Relaxed point defects in CuPS (Pbcn)

Each is one defect in a periodic cell, named by the atoms that it adds and removes. Nearby atoms may have rearranged, and its site needn't be the most stable one. Unless it was free, the lattice is the bulk crystal's, which may come from another functional.

Cu in place of one P atom (Cu33P31S32, charge -1, atomic moments summing to 0.8 μB), relaxed in r2SCAN:
96
Lattice="0 12.5061 0 -11.1371 6.2531 0 0 6.2531 11.9214" pbc="T T T"
S -1.849 4.299 0.145
S -3.755 7.483 0.198
S -1.748 10.58 0.234
S -3.776 13.727 0.171
P -0.094 1.066 0.346
P -5.483 4.18 0.35
P -5.495 10.45 0.353
Cu -7.356 7.249 0.543
Cu -9.461 10.399 0.493
Cu -10.89 13.48 0.485
Cu -7.399 13.513 0.529
Cu -9.31 16.641 0.539
Cu -1.774 4.095 2.427
Cu -3.806 7.204 2.505
Cu -1.798 10.321 2.513
Cu -3.821 13.471 2.469
P -5.686 10.441 2.63
P -5.68 16.69 2.628
P -11.06 19.834 2.63
P -0.005 7.347 2.667
S -7.411 7.526 2.82
S -9.409 10.676 2.798
S -7.439 13.788 2.823
S -9.372 16.872 2.817
S -3.797 11.267 3.15
S -1.812 14.387 3.142
S -3.781 4.985 3.152
S -1.87 8.156 3.261
P -5.51 8.33 3.332
P -0.102 11.46 3.341
P -5.532 14.576 3.329
P -0.141 5.261 3.369
Cu -9.39 8.481 3.505
Cu -7.398 11.574 3.457
Cu -7.384 17.823 3.473
Cu -9.43 14.688 3.601
Cu -3.813 5.265 5.427
Cu -3.819 11.539 5.422
Cu -1.775 14.664 5.427
Cu -1.814 8.423 5.528
P -5.669 8.302 5.613
P -11.087 11.43 5.624
P -5.665 14.555 5.617
P -11.07 17.685 5.617
S -7.379 11.222 5.77
S -9.343 14.334 5.844
S -7.384 17.459 5.779
S -9.344 20.605 5.777
S -1.829 10.646 6.139
S -3.784 13.758 6.132
S -1.832 4.361 6.165
S -3.812 7.483 6.168
P -0.107 7.288 6.341
P -5.504 10.422 6.307
P -0.09 13.543 6.314
P -5.504 16.674 6.318
Cu -9.381 10.316 6.46
Cu -7.34 13.431 6.512
Cu -9.387 16.553 6.488
Cu -7.355 19.68 6.46
Cu -1.783 10.292 8.399
Cu -3.797 13.418 8.429
Cu -1.759 16.527 8.446
Cu -3.8 7.147 8.463
P -5.666 10.399 8.592
P -11.068 13.526 8.613
P -5.667 16.661 8.613
P -11.017 19.765 8.588
S -9.337 10.651 8.74
S -7.351 19.963 8.728
S -7.372 13.738 8.789
S -9.352 16.841 8.765
S -1.812 8.093 9.114
S -3.773 11.216 9.104
S -1.773 14.3 9.102
S -3.759 17.455 9.128
P -0.081 5.161 9.318
P -5.49 8.293 9.301
P -0.099 11.391 9.306
P -5.481 14.554 9.308
Cu -9.325 20.94 9.387
Cu -7.346 11.534 9.468
Cu -9.379 14.648 9.485
Cu -7.374 17.776 9.475
Cu -1.923 14.805 11.272
Cu -1.8 8.376 11.383
Cu -3.788 11.514 11.388
Cu -3.746 17.744 11.41
P -0.037 11.517 11.509
P -5.633 14.56 11.598
S -9.208 20.815 11.614
P -5.658 20.787 11.585
P -11.017 23.957 11.596
S -7.33 11.298 11.756
S -9.348 14.414 11.767
S -7.386 17.503 11.767

Cu in place of one P atom (Cu33P31S32, charge -3, atomic moments summing to 0.7 μB), loosely relaxed in r2SCAN:
96
Lattice="0 12.5061 0 -11.1371 6.2531 0 0 6.2531 11.9214" pbc="T T T"
S -1.781 4.062 0.137
S -1.777 10.69 0.241
S -3.876 13.714 0.172
P -0.075 1.026 0.338
P -5.452 4.259 0.329
P -5.592 10.431 0.287
S -2.775 7.19 0.375
Cu -0.404 7.165 0.471
Cu -7.383 7.256 0.516
Cu -9.413 10.405 0.47
Cu -7.53 13.668 0.471
Cu -9.321 16.529 0.542
Cu -1.76 4.098 2.436
Cu -3.66 7.291 2.472
Cu -1.789 10.325 2.518
Cu -3.824 13.476 2.466
P -5.7 10.434 2.574
P -5.642 16.721 2.623
P -11.057 19.826 2.62
P -11.122 13.642 2.674
S -7.383 7.53 2.802
S -9.411 10.691 2.789
S -7.416 13.801 2.801
S -9.336 16.897 2.825
S -3.809 11.268 3.122
S -1.81 14.376 3.143
S -3.754 5.006 3.178
P -5.448 8.321 3.243
P -0.08 11.461 3.327
P -5.515 14.605 3.322
P -0.139 5.298 3.362
S -1.796 8.217 3.424
Cu -7.395 11.576 3.447
Cu -9.384 8.487 3.475
Cu -7.346 17.842 3.472
Cu -9.387 14.69 3.568
Cu -3.828 11.555 5.397
Cu -1.77 14.656 5.431
Cu -3.805 5.264 5.455
P -5.644 8.314 5.564
P -11.076 11.443 5.628
P -5.668 14.568 5.61
P -11.059 17.694 5.595
Cu -1.765 8.473 5.655
S -7.377 11.222 5.766
S -9.329 14.335 5.834
S -7.37 17.485 5.777
S -9.335 20.628 5.763
S -3.796 13.769 6.142
S -1.817 4.365 6.173
S -3.802 7.501 6.172
S -1.831 10.71 6.154
P -5.497 10.427 6.295
P -0.07 13.533 6.295
P -5.505 16.677 6.339
P -0.073 7.289 6.378
Cu -7.34 19.723 6.449
Cu -9.381 10.331 6.495
Cu -7.33 13.432 6.508
Cu -9.378 16.564 6.452
Cu -1.825 10.25 8.41
Cu -3.83 7.148 8.454
Cu -3.851 13.399 8.462
Cu -1.759 16.534 8.478
P -5.671 10.41 8.593
P -11.046 13.504 8.634
P -5.691 16.652 8.631
P -11.035 19.717 8.568
S -9.352 16.826 8.726
S -7.385 19.99 8.731
S -9.348 10.587 8.779
S -7.387 13.729 8.77
S -1.792 14.293 8.979
S -1.819 8.039 9.102
S -3.781 11.205 9.141
S -3.777 17.463 9.108
P -0.073 5.153 9.345
P -5.511 8.308 9.298
P -0.12 11.331 9.301
P -5.504 14.561 9.398
Cu -7.372 11.532 9.463
Cu -9.368 14.643 9.486
Cu -7.396 17.784 9.482
Cu -9.389 20.864 9.488
Cu -1.927 15.054 11.06
Cu -1.833 8.202 11.356
Cu -3.829 17.751 11.381
P -0.053 11.419 11.493
Cu -3.653 11.502 11.469
P -5.646 14.61 11.61
P -5.719 20.871 11.58
P -10.993 23.934 11.62
S -9.562 20.67 11.716
S -7.356 11.284 11.763
S -9.354 14.432 11.768
S -7.45 17.651 11.78

Cu in place of one S atom (Cu33P32S31, charge +1), relaxed in r2SCAN:
96
Lattice="0 12.5061 0 -11.1371 6.2531 0 0 6.2531 11.9214" pbc="T T T"
S -1.812 4.391 0.161
S -3.78 7.512 0.168
S -1.822 10.638 0.174
S -3.78 13.767 0.171
P -0.104 1.056 0.339
P -0.095 7.318 0.341
P -5.494 10.446 0.338
P -5.491 4.184 0.356
Cu -9.379 10.317 0.528
Cu -7.343 13.455 0.546
Cu -9.382 16.585 0.542
Cu -7.353 7.206 0.563
Cu -1.776 4.072 2.44
Cu -3.811 7.195 2.462
Cu -1.762 10.333 2.452
Cu -3.795 13.438 2.468
P -5.649 10.446 2.617
P -11.076 13.573 2.631
P -5.655 16.683 2.64
P -11.088 19.81 2.626
S -9.333 10.726 2.81
S -7.382 13.799 2.814
S -9.353 16.892 2.819
S -7.394 7.48 2.88
S -3.766 4.997 3.148
S -1.82 8.129 3.146
Cu -9.327 8.535 3.12
S -1.816 14.378 3.148
S -3.756 11.241 3.155
P -0.112 5.209 3.331
P -5.487 8.342 3.328
P -5.479 14.578 3.337
P -0.088 11.452 3.358
Cu -7.324 11.615 3.459
Cu -9.388 14.688 3.518
Cu -7.367 17.773 3.519
Cu -3.809 5.26 5.424
Cu -1.784 8.416 5.431
Cu -3.758 11.561 5.439
Cu -1.742 14.638 5.432
Cu -9.15 8.226 5.647
P -5.634 8.35 5.603
P -11.092 11.424 5.614
P -5.651 14.542 5.62
P -11.038 17.722 5.627
S -7.342 11.196 5.737
S -9.342 14.339 5.79
S -7.394 17.467 5.802
S -1.821 4.358 6.137
S -3.787 7.49 6.139
S -1.779 10.635 6.13
S -3.758 13.776 6.149
P -0.097 7.298 6.315
P -5.453 10.45 6.327
P -5.496 16.665 6.321
P -11.081 19.865 6.271
Cu -7.353 13.429 6.501
Cu -9.39 16.536 6.502
Cu -9.306 10.588 6.589
Cu -7.117 19.576 6.612
Cu -3.805 7.18 8.443
Cu -1.759 10.321 8.404
Cu -3.789 13.437 8.441
Cu -1.774 16.555 8.421
P -11.027 19.828 8.545
P -5.656 10.436 8.603
P -11.067 13.554 8.594
P -5.665 16.674 8.602
S -9.337 10.637 8.818
S -7.389 13.756 8.778
S -9.343 16.867 8.774
S -7.412 20.022 8.789
S -1.811 8.115 9.107
S -3.757 11.233 9.11
S -1.784 14.353 9.092
S -3.766 17.481 9.106
P -0.104 5.187 9.306
P -5.494 8.324 9.294
P -0.075 11.455 9.272
P -5.491 14.561 9.3
Cu -7.334 11.57 9.494
Cu -9.384 14.67 9.477
Cu -7.363 17.81 9.451
Cu -9.39 20.946 9.509
Cu -1.789 8.431 11.388
Cu -3.808 11.543 11.381
Cu -1.786 14.684 11.375
Cu -3.806 17.804 11.377
P -5.661 14.567 11.587
P -11.063 17.712 11.563
P -5.66 20.818 11.58
P -11.071 23.946 11.585
S -7.374 11.243 11.777
S -9.344 14.362 11.758
S -7.377 17.492 11.752
S -9.335 20.627 11.773

Cu in place of one S atom (Cu33P32S31, charge -1), loosely relaxed in r2SCAN:
96
Lattice="0 12.5061 0 -11.1371 6.2531 0 0 6.2531 11.9214" pbc="T T T"
S -1.787 4.381 0.183
S -3.76 7.523 0.16
S -1.769 10.67 0.181
S -3.774 13.786 0.175
P -5.474 4.202 0.328
P -0.051 7.297 0.345
P -5.449 10.464 0.331
P -0.024 1.056 0.439
Cu -7.318 7.239 0.534
Cu -9.311 10.332 0.524
Cu -7.335 13.477 0.482
Cu -9.317 16.568 0.549
Cu -3.757 7.179 2.445
Cu -1.743 4.065 2.456
Cu -1.746 10.326 2.461
Cu -3.75 13.462 2.486
P -5.619 10.446 2.61
P -11.002 13.528 2.625
P -5.644 16.698 2.617
S -7.341 7.53 2.811
S -9.293 10.58 2.808
S -7.36 13.768 2.764
S -9.323 16.885 2.844
P -10.923 19.836 2.799
S -3.739 4.986 3.141
S -1.758 8.085 3.111
S -3.73 11.256 3.157
S -1.722 14.378 3.166
P -0.03 5.154 3.326
P -5.438 8.333 3.304
P -5.476 14.59 3.319
P -0.074 11.441 3.392
Cu -7.318 11.573 3.454
Cu -9.34 14.671 3.51
Cu -7.323 17.822 3.516
Cu -9.134 8.482 3.941
Cu -3.774 5.265 5.412
Cu -1.81 8.146 5.389
Cu -1.758 14.767 5.392
Cu -3.685 11.548 5.473
P -5.702 8.381 5.562
P -10.94 11.335 5.605
P -5.722 14.617 5.594
P -0.02 11.335 5.685
S -7.285 11.358 5.763
S -9.364 14.384 5.787
S -7.389 17.611 5.81
Cu -10.17 20.504 6.042
Cu -9.122 10.09 6.111
S -1.84 10.293 6.069
S -3.83 13.837 6.11
S -1.744 4.398 6.159
S -3.875 7.464 6.152
Cu -7.762 7.841 6.237
P -0.058 7.192 6.305
P -5.437 10.492 6.288
P -5.531 16.747 6.283
Cu -7.387 13.537 6.523
Cu -9.357 16.603 6.51
P -0.828 13.139 6.573
Cu -3.779 7.216 8.445
Cu -1.757 10.288 8.39
Cu -3.747 13.504 8.423
Cu -1.747 16.603 8.442
P -5.628 10.468 8.571
P -11.028 13.543 8.592
P -5.657 16.717 8.571
P -11.085 19.785 8.564
S -7.38 20.085 8.646
S -9.334 10.637 8.676
S -7.375 13.78 8.785
S -9.332 16.901 8.795
S -3.732 11.277 9.09
S -3.754 17.513 9.096
S -1.769 8.089 9.153
P -5.488 8.352 9.249
S -1.783 14.427 9.195
P -0.031 5.19 9.302
P -0.09 11.428 9.328
P -5.474 14.602 9.273
Cu -7.362 11.552 9.417
Cu -7.344 17.892 9.401
Cu -9.379 20.934 9.387
Cu -9.367 14.7 9.474
Cu -3.768 11.548 11.37
Cu -3.756 17.823 11.371
Cu -1.734 8.399 11.451
Cu -1.745 14.705 11.461
P -5.648 20.841 11.54
P -5.63 14.593 11.559
P -11.028 17.679 11.59
P -11.002 23.962 11.612
S -7.35 11.263 11.729
S -7.328 17.508 11.713
S -9.321 20.629 11.696
S -9.307 14.374 11.753

Cu in place of one S atom (Cu33P32S31, charge -3), relaxed in r2SCAN:
96
Lattice="0 12.5061 0 -11.1371 6.2531 0 0 6.2531 11.9214" pbc="T T T"
S -1.738 10.652 0.149
S -1.797 4.354 0.195
S -3.769 7.511 0.163
S -3.739 13.797 0.156
P -5.469 4.185 0.33
P -5.445 10.463 0.325
P -0.096 0.939 0.393
P -0.055 7.289 0.353
Cu -7.352 7.228 0.523
Cu -9.32 10.279 0.473
Cu -7.327 13.477 0.511
Cu -9.375 16.615 0.53
Cu -1.659 10.496 2.448
Cu -1.711 4.083 2.475
Cu -3.701 7.23 2.457
Cu -3.683 13.496 2.488
P -5.595 10.464 2.612
P -10.994 13.576 2.636
P -5.621 16.713 2.631
S -9.256 10.751 2.724
S -7.27 7.542 2.796
S -7.316 13.81 2.788
S -9.342 16.951 2.848
S -3.72 5.03 3.131
S -1.723 8.2 3.106
S -3.708 11.285 3.15
S -1.692 14.438 3.239
P -0.023 5.203 3.33
P -5.391 8.351 3.316
P -5.42 14.615 3.335
P -10.762 20.021 3.26
Cu -7.27 11.607 3.485
P -0.032 11.622 3.485
Cu -9.317 14.731 3.496
Cu -7.321 17.823 3.52
Cu -8.73 8.861 3.904
Cu -3.816 5.266 5.41
Cu -1.795 8.206 5.393
Cu -3.731 11.52 5.458
Cu -1.924 14.714 5.464
Cu -10.162 20.56 5.464
P -5.731 8.341 5.557
P -10.975 11.305 5.602
P -5.719 14.591 5.617
P -0.025 11.331 5.744
S -7.3 11.364 5.782
S -9.369 14.344 5.774
S -7.41 17.53 5.808
S -1.8 4.377 6.108
S -3.861 7.473 6.122
S -1.874 10.346 6.118
Cu -9.188 10.104 6.238
S -3.868 13.762 6.176
P -0.078 7.168 6.285
Cu -7.824 7.993 6.281
P -5.469 10.458 6.291
P -5.546 16.719 6.291
P -0.553 13.268 6.533
Cu -7.392 13.529 6.538
Cu -9.379 16.545 6.526
Cu -3.822 7.156 8.396
Cu -1.775 10.236 8.415
Cu -1.819 16.495 8.371
Cu -3.811 13.441 8.472
P -5.659 10.415 8.576
S -9.33 10.564 8.639
P -11.06 13.457 8.557
P -5.685 16.695 8.575
P -11.108 19.727 8.625
S -7.422 20.058 8.63
S -7.39 13.737 8.797
S -9.362 16.828 8.817
S -1.807 8.021 9.072
S -3.759 11.219 9.1
S -3.773 17.467 9.092
P -0.087 5.068 9.191
P -5.518 8.293 9.24
S -1.833 14.345 9.211
P -5.507 14.583 9.299
P -0.118 11.364 9.354
Cu -7.389 11.506 9.425
Cu -7.389 17.865 9.391
Cu -9.405 20.894 9.449
Cu -9.411 14.604 9.488
Cu -1.688 8.395 11.343
Cu -3.765 11.533 11.383
Cu -3.734 17.808 11.382
Cu -1.745 14.695 11.459
P -5.634 20.82 11.545
P -11.004 24.016 11.459
P -5.65 14.58 11.58
P -11.043 17.65 11.595
S -7.356 11.242 11.749
S -7.332 17.509 11.717
S -9.322 20.641 11.741
S -9.342 14.332 11.758

Cu in place of one S atom (Cu33P32S31, charge -2, atomic moments summing to 0.6 μB), loosely relaxed in r2SCAN:
96
Lattice="0 12.5061 0 -11.1371 6.2531 0 0 6.2531 11.9214" pbc="T T T"
S -1.791 4.36 0.185
S -3.764 7.512 0.158
S -1.744 10.66 0.164
S -3.757 13.789 0.164
P -5.477 4.19 0.329
P -5.443 10.464 0.324
P -0.05 0.986 0.43
P -0.054 7.294 0.351
Cu -7.33 7.231 0.525
Cu -9.315 10.299 0.463
Cu -7.327 13.47 0.511
Cu -9.354 16.593 0.549
Cu -3.72 7.215 2.448
Cu -1.725 4.087 2.463
Cu -1.674 10.444 2.453
Cu -3.723 13.483 2.489
P -5.6 10.46 2.61
P -11.003 13.568 2.634
P -5.63 16.709 2.624
S -9.271 10.725 2.722
S -7.279 7.535 2.793
S -7.331 13.792 2.786
S -9.335 16.932 2.853
S -3.73 5.018 3.135
S -1.74 8.169 3.11
S -3.711 11.274 3.148
S -1.727 14.429 3.224
P -10.835 19.968 3.181
P -0.03 5.197 3.326
P -5.399 8.349 3.31
P -5.447 14.608 3.336
Cu -7.287 11.587 3.484
P -0.047 11.552 3.477
Cu -9.324 14.713 3.499
Cu -7.32 17.823 3.524
Cu -8.758 8.832 3.896
Cu -3.811 5.261 5.412
Cu -1.806 8.191 5.396
Cu -3.728 11.525 5.458
Cu -1.914 14.737 5.454
Cu -10.18 20.546 5.467
P -5.72 8.348 5.557
P -10.971 11.321 5.601
P -5.718 14.596 5.615
P -0.032 11.319 5.74
S -7.305 11.358 5.783
S -9.368 14.349 5.778
S -7.406 17.544 5.809
S -1.786 4.391 6.134
S -3.865 7.466 6.136
S -1.877 10.332 6.112
Cu -9.195 10.101 6.223
S -3.861 13.77 6.165
P -0.075 7.179 6.289
Cu -7.819 7.987 6.265
P -5.467 10.464 6.289
P -5.547 16.721 6.291
P -0.595 13.249 6.519
Cu -7.389 13.527 6.534
Cu -9.374 16.549 6.52
Cu -3.816 7.172 8.416
Cu -1.772 10.236 8.409
Cu -1.776 16.529 8.403
Cu -3.787 13.45 8.466
P -5.648 10.429 8.574
S -9.336 10.57 8.646
P -11.04 13.49 8.567
P -5.672 16.696 8.575
P -11.101 19.742 8.608
S -7.414 20.066 8.625
S -7.378 13.742 8.793
S -9.354 16.849 8.808
S -1.79 8.027 9.115
S -3.748 11.227 9.099
S -3.76 17.474 9.094
P -0.058 5.119 9.242
P -5.515 8.313 9.241
S -1.813 14.365 9.206
P -0.113 11.383 9.332
P -5.492 14.585 9.292
Cu -7.386 11.509 9.42
Cu -7.374 17.872 9.384
Cu -9.396 20.892 9.446
Cu -9.382 14.637 9.477
Cu -1.705 8.386 11.398
Cu -3.77 11.533 11.378
Cu -3.736 17.812 11.377
Cu -1.746 14.7 11.461
P -5.644 20.823 11.545
P -10.998 23.995 11.525
P -5.639 14.585 11.571
P -11.04 17.668 11.583
S -7.359 11.248 11.743
S -7.325 17.509 11.708
S -9.317 20.633 11.734
S -9.322 14.346 11.751

P in place of one Cu atom (Cu31P33S32, charge +2), relaxed in r2SCAN:
96
Lattice="0 12.5061 0 -11.1371 6.2531 0 0 6.2531 11.9214" pbc="T T T"
S -1.747 4.323 0.208
S -3.787 7.482 0.177
S -1.839 10.506 0.155
S -3.758 13.723 0.17
P -0.099 0.975 0.297
P -5.501 10.414 0.349
P -5.453 4.15 0.354
P -0.038 7.273 0.403
Cu -7.322 7.155 0.536
Cu -9.367 16.578 0.528
Cu -7.333 13.457 0.554
P -9.341 10.041 0.947
Cu -1.765 10.409 2.44
Cu -1.773 4.117 2.494
Cu -3.802 7.241 2.472
Cu -3.779 13.504 2.466
P -5.635 10.47 2.636
P -5.639 16.731 2.63
P -11.053 19.869 2.576
P -11.092 13.674 2.69
S -7.396 7.577 2.783
S -7.367 13.843 2.817
S -9.333 16.949 2.793
S -9.335 10.901 2.987
S -3.761 11.305 3.145
S -1.784 14.415 3.136
S -3.758 5.046 3.155
S -1.84 8.218 3.156
P -5.496 8.36 3.336
P -0.07 11.509 3.319
P -5.468 14.635 3.34
P -0.189 5.333 3.407
Cu -9.38 8.584 3.392
Cu -9.373 14.768 3.528
Cu -7.345 17.873 3.465
Cu -7.238 11.683 3.561
Cu -3.811 5.321 5.43
Cu -1.779 8.482 5.445
Cu -3.797 11.558 5.422
Cu -1.769 14.692 5.43
P -5.653 8.322 5.617
P -5.64 14.59 5.611
P -11.037 17.72 5.593
P -11.102 11.465 5.665
S -9.334 20.656 5.713
S -7.357 11.242 5.807
S -9.329 14.344 5.786
S -7.364 17.517 5.762
S -1.843 4.384 6.142
S -3.769 7.533 6.123
S -1.791 10.688 6.144
S -3.766 13.78 6.122
P -0.106 7.331 6.303
P -5.473 10.435 6.315
P -0.062 13.576 6.28
P -5.496 16.714 6.307
Cu -9.343 16.56 6.402
Cu -9.387 10.342 6.501
Cu -7.323 13.465 6.481
Cu -7.363 19.738 6.478
Cu -3.805 7.16 8.406
Cu -1.754 10.287 8.407
Cu -3.773 13.423 8.404
Cu -1.775 16.537 8.411
P -5.645 10.408 8.595
P -11.083 13.544 8.556
P -5.656 16.67 8.591
P -11.028 19.792 8.586
S -9.33 16.861 8.7
S -9.345 10.631 8.78
S -7.349 13.73 8.751
S -7.4 20.01 8.766
S -1.822 8.096 9.099
S -3.752 11.228 9.107
S -1.781 14.329 9.094
S -3.763 17.473 9.103
P -0.101 5.172 9.285
P -5.489 8.289 9.282
P -0.049 11.409 9.264
P -5.467 14.556 9.265
Cu -9.352 14.681 9.33
Cu -7.34 11.534 9.449
Cu -7.375 17.808 9.425
Cu -9.373 20.941 9.482
Cu -1.769 8.385 11.371
Cu -3.759 11.513 11.376
Cu -1.747 14.554 11.377
Cu -3.804 17.768 11.379
S -9.334 13.978 11.491
P -5.656 14.537 11.547
P -5.625 20.789 11.572
P -11.115 23.875 11.571
S -7.326 11.192 11.738
S -7.361 17.536 11.725
P -11.022 17.649 11.659
S -9.325 20.618 11.767

P in place of one Cu atom (Cu31P33S32, charge -2), relaxed in r2SCAN:
96
Lattice="0 12.5061 0 -11.1371 6.2531 0 0 6.2531 11.9214" pbc="T T T"
S -1.782 10.46 0.128
S -3.73 13.712 0.14
S -3.756 7.498 0.154
P -0.031 1.106 0.332
P -5.439 4.159 0.336
S -1.862 4.364 0.274
P -5.445 10.464 0.29
P -11.129 13.291 0.368
Cu -7.308 7.208 0.504
Cu -7.314 13.452 0.475
Cu -9.382 16.498 0.485
P -9.78 9.837 1.192
Cu -3.773 7.214 2.437
Cu -1.776 10.342 2.421
Cu -3.795 13.438 2.427
Cu -1.796 4.083 2.546
P -5.677 10.429 2.587
P -11.043 13.55 2.641
P -5.658 16.685 2.612
P -11.002 19.843 2.578
S -7.348 7.503 2.761
S -7.374 13.789 2.779
S -9.36 16.877 2.778
S -1.789 8.135 3.126
S -9.412 10.699 3.149
S -3.784 11.238 3.131
S -1.78 14.353 3.088
S -3.794 5.02 3.174
P -5.463 8.343 3.312
P -0.099 11.467 3.303
P -5.47 14.581 3.308
P -0.189 5.256 3.487
Cu -7.315 11.61 3.505
Cu -9.373 14.69 3.519
Cu -7.377 17.799 3.454
Cu -9.294 8.309 3.56
Cu -3.825 5.344 5.438
Cu -1.784 8.48 5.411
Cu -3.813 11.569 5.408
Cu -1.812 14.76 5.352
P -5.653 8.336 5.597
P -5.642 14.595 5.585
P -11.066 17.762 5.563
P -11.111 11.508 5.725
S -7.362 11.281 5.809
S -9.35 14.404 5.801
S -7.383 17.513 5.761
S -9.29 20.68 5.81
S -3.77 7.553 6.124
S -1.814 10.69 6.094
S -3.765 13.795 6.099
S -1.863 4.422 6.181
P -0.098 13.663 6.208
P -0.122 7.374 6.344
P -5.49 10.46 6.313
P -5.506 16.715 6.293
Cu -9.389 10.382 6.533
Cu -7.338 13.506 6.477
Cu -9.4 16.642 6.5
Cu -7.322 19.717 6.499
Cu -3.75 7.241 8.429
Cu -1.748 10.404 8.379
Cu -3.749 13.5 8.405
P -11.058 19.818 8.442
Cu -1.769 16.633 8.458
P -5.643 10.47 8.599
P -11.055 13.635 8.59
P -5.664 16.719 8.575
S -7.348 13.802 8.746
S -9.351 10.675 8.809
S -9.395 17.015 8.762
S -7.356 20.068 8.767
S -1.793 8.204 9.11
S -3.743 11.288 9.083
S -1.767 14.422 9.063
S -3.769 17.544 9.097
P -0.095 5.251 9.338
P -5.454 8.36 9.283
P -0.159 11.625 9.311
P -5.457 14.612 9.266
Cu -9.346 14.845 9.365
Cu -7.359 17.849 9.415
Cu -9.389 20.94 9.405
Cu -7.339 11.59 9.465
Cu -1.761 8.46 11.389
Cu -3.768 11.543 11.368
S -9.282 13.734 11.359
Cu -1.656 14.461 11.371
Cu -3.697 17.75 11.379
P -5.624 14.578 11.549
P -5.6 20.8 11.565
P -11.086 23.938 11.6
S -7.267 17.516 11.681
S -9.335 20.53 11.713
S -7.325 11.161 11.752
P -10.916 17.331 11.823

P in place of one Cu atom (Cu31P33S32, charge +1, atomic moments summing to 0.6 μB), relaxed in r2SCAN:
96
Lattice="0 12.5061 0 -11.1371 6.2531 0 0 6.2531 11.9214" pbc="T T T"
S -1.799 4.354 0.179
S -3.785 7.489 0.164
S -1.823 10.515 0.157
S -3.752 13.736 0.163
P -0.1 0.968 0.295
P -5.466 4.155 0.344
P -5.471 10.447 0.321
P -0.046 7.259 0.39
Cu -7.319 7.164 0.533
Cu -7.315 13.423 0.546
Cu -9.366 16.545 0.528
P -9.624 9.843 1.088
Cu -1.76 10.393 2.444
Cu -1.755 4.112 2.464
Cu -3.797 7.233 2.455
Cu -3.772 13.493 2.459
P -5.634 10.465 2.611
P -5.634 16.726 2.623
P -11.052 19.849 2.576
P -11.091 13.646 2.68
S -7.38 7.567 2.784
S -7.362 13.845 2.811
S -9.329 16.932 2.798
S -9.341 10.912 2.988
S -3.749 5.037 3.143
S -1.834 8.203 3.149
S -3.757 11.293 3.142
S -1.775 14.41 3.131
P -5.481 8.362 3.323
P -0.067 11.492 3.323
P -5.461 14.628 3.332
P -0.183 5.317 3.43
Cu -9.373 8.575 3.37
Cu -7.229 11.68 3.543
Cu -9.376 14.743 3.525
Cu -7.339 17.861 3.468
Cu -3.812 5.321 5.418
Cu -1.788 8.477 5.437
Cu -3.804 11.565 5.416
Cu -1.768 14.691 5.423
P -5.656 8.329 5.604
P -5.644 14.596 5.605
P -11.045 17.714 5.598
P -11.11 11.472 5.68
S -9.344 20.657 5.701
S -7.361 11.253 5.803
S -9.337 14.352 5.79
S -7.367 17.516 5.765
S -3.776 7.534 6.121
S -1.805 10.686 6.135
S -3.77 13.786 6.117
S -1.85 4.382 6.152
P -0.114 7.34 6.315
P -5.48 10.444 6.309
P -0.069 13.573 6.282
P -5.495 16.717 6.304
Cu -9.353 16.576 6.438
Cu -9.387 10.347 6.498
Cu -7.327 13.48 6.483
Cu -7.368 19.746 6.469
Cu -3.79 7.177 8.411
Cu -1.758 10.312 8.406
Cu -3.763 13.439 8.406
Cu -1.768 16.55 8.422
P -5.644 10.421 8.589
P -11.072 13.56 8.566
P -5.648 16.687 8.586
P -11.024 19.791 8.593
S -9.31 16.89 8.73
S -9.339 10.632 8.78
S -7.337 13.745 8.754
S -7.384 20.022 8.759
S -1.812 8.114 9.104
S -3.753 11.242 9.101
S -1.772 14.342 9.098
S -3.753 17.489 9.104
P -0.091 5.183 9.29
P -5.478 8.306 9.279
P -0.054 11.416 9.274
P -5.455 14.575 9.273
Cu -9.336 14.699 9.334
Cu -7.337 11.547 9.449
Cu -7.337 17.826 9.46
Cu -9.364 20.938 9.487
Cu -1.759 8.402 11.377
Cu -3.789 11.53 11.371
Cu -1.749 14.568 11.381
Cu -3.753 17.781 11.377
S -9.336 13.982 11.499
P -5.651 14.561 11.556
P -11.041 17.626 11.636
P -5.629 20.79 11.571
P -11.098 23.866 11.574
S -7.342 11.195 11.743
S -7.334 17.492 11.739
S -9.314 20.584 11.77
